Trigonal NiPtSb2 from first principles

NiPtSb2 was built from NiPtBi2 (P-3m1; itself a constructed crystal) by replacing Bi by Sb.

Method
Structure relaxed by r2SCAN in our DFT code. Relaxed separately: the hybrid HSE06 (our DFT code) and PBEsol (our DFT code).

Computing times, on virtual CPUs of a shared AMD EPYC server
Method | k-points | One run
r2SCAN (our DFT code) | 11×11×8 | 47 s on 1 CPU
PBEsol (our DFT code) | 11×11×8 | 35 s on 1 CPU
r2SCAN (our DFT code, second run) | 11×11×8 | 30 s on 1 CPU
r2SCAN-L (VASP) | 11×11×8 | not given
HSE06 (our DFT code) | 9×9×7 | 40 s on 4 CPUs
HSEsol (our DFT code) | 9×9×7 | 37 s on 4 CPUs
One run is the wall time to compute the 4-atom cell from scratch, at fixed geometry with those k-points, plus any analysis of its bands, orbitals and charges, which differs between methods.

The properties listed below are for a state with no moment on Ni. HSE06 tends to make a metal's bands too wide and its moments too large, so a GGA is often nearer to measurement. The density of states is a broadened average over interpolated bands, and can be 20% or more from the value at the Fermi level itself.

Structure
data_NiPtSb2
_symmetry_space_group_name_H-M 'P-3m1'
_symmetry_Int_Tables_number 164
_cell_length_a 4.061
_cell_length_b 4.061
_cell_length_c 5.312
_cell_angle_alpha 90
_cell_angle_beta 90
_cell_angle_gamma 120
loop_
_atom_site_label
_atom_site_fract_x
_atom_site_fract_y
_atom_site_fract_z
Ni1 0 0 0
Pt1 0 0 0.5
Sb1 0.3333 0.6667 0.2309

Stability
At 0 K, r2SCAN finds no imaginary vibration at the zone centre, though the machine-learned potential SevenNet-0 finds it unstable, with imaginary vibration at the zone centre (down to 33i cm⁻¹).

Properties
Formation energy (eV/atom): r2SCAN gives −0.353, HSE06 gives −0.454, PBEsol gives −0.369
Volume per atom (Å³): r2SCAN gives 18.97, HSE06 gives 18.69, PBEsol gives 18.68
Bulk modulus (GPa): HSE06 gives 132, PBEsol gives 134
Density of states at E_F (states/eV per atom): r2SCAN gives 0.53, HSE06 gives 0.36, PBEsol gives 0.55
Shear modulus (GPa): HSE06 gives 46, PBEsol gives 45
Debye temperature from elasticity (K): HSE06 gives 258, PBEsol gives 254

It has no band gap in r2SCAN, and the states at the Fermi level are mainly Sb p and Ni d. It has none in HSE06 or HSEsol either. The machine-learned potential SevenNet-0 disagrees on the shear modulus, giving 10 GPa.